Relaxed crystal structures

BaNiO2 (Ima2), relaxed in r2SCAN+U:
{"group": "Ima2", "cell": {"a": 7.902, "b": 5.605, "c": 6.044}, "sites": [["Ba", "4a", 0, 0, 0.465], ["Ni", "4b", 0.25, 0.0616, -0.0166], ["O", "4a", 0, 0, 0.0146], ["O", "4b", 0.25, 0.3271, 0.1872]]}

Ni5O8 (C2/c), relaxed in r2SCAN+U:
{"group": "C2/c", "cell": {"a": 9.912, "b": 5.755, "c": 9.881, "beta": 111.39}, "sites": [["Ni", "4a", 0, 0, 0], ["Ni", "4c", 0.25, 0.25, 0], ["Ni", "4e", 0, 0.7589, 0.25], ["Ni", "8f", 0.2405, 0.4906, 0.7406], ["O", "8f", 0.1195, 0.2242, 0.6435], ["O", "8f", 0.1252, 0.457, 0.8672], ["O", "8f", 0.1271, 0.0284, 0.8804], ["O", "8f", 0.1442, 0.2405, 0.1211]]}

Ni5Nb2O10 (Cmmm), relaxed in r2SCAN+U:
{"group": "Cmmm", "cell": {"a": 8.438, "b": 5.968, "c": 15.201}, "sites": [["Nb", "4k", 0, 0, 0.1072], ["Nb", "4k", 0, 0, 0.3238], ["Ni", "4e", 0.25, 0.25, 0], ["Ni", "8m", 0.25, 0.25, 0.2033], ["Ni", "8m", 0.25, 0.25, 0.4141], ["O", "4i", 0, 0.2185, 0], ["O", "8n", 0, 0.2269, 0.1953], ["O", "8n", 0, 0.2438, 0.3942], ["O", "8o", 0.2357, 0, 0.0971], ["O", "8o", 0.229, 0, 0.2927], ["O", "4h", 0.2478, 0, 0.5]]}

Ni4Nb2O9 (C2/c), relaxed in r2SCAN+U:
{"group": "C2/c", "cell": {"a": 9.801, "b": 5.1, "c": 12.808, "beta": 94.41}, "sites": [["Nb", "8f", 0.5445, -0.0018, 0.1196], ["Ni", "8f", 0.1945, 0.0082, 0.453], ["Ni", "8f", 0.8652, -0.0066, 0.7797], ["O", "8f", 0.6628, 0.3014, 0.0853], ["O", "4e", 0, 0.6835, 0.25], ["O", "8f", 0.6056, 0.852, 0.9788], ["O", "8f", 0.2827, 0.8509, 0.3188], ["O", "8f", 0.9518, 0.826, 0.6464]]}
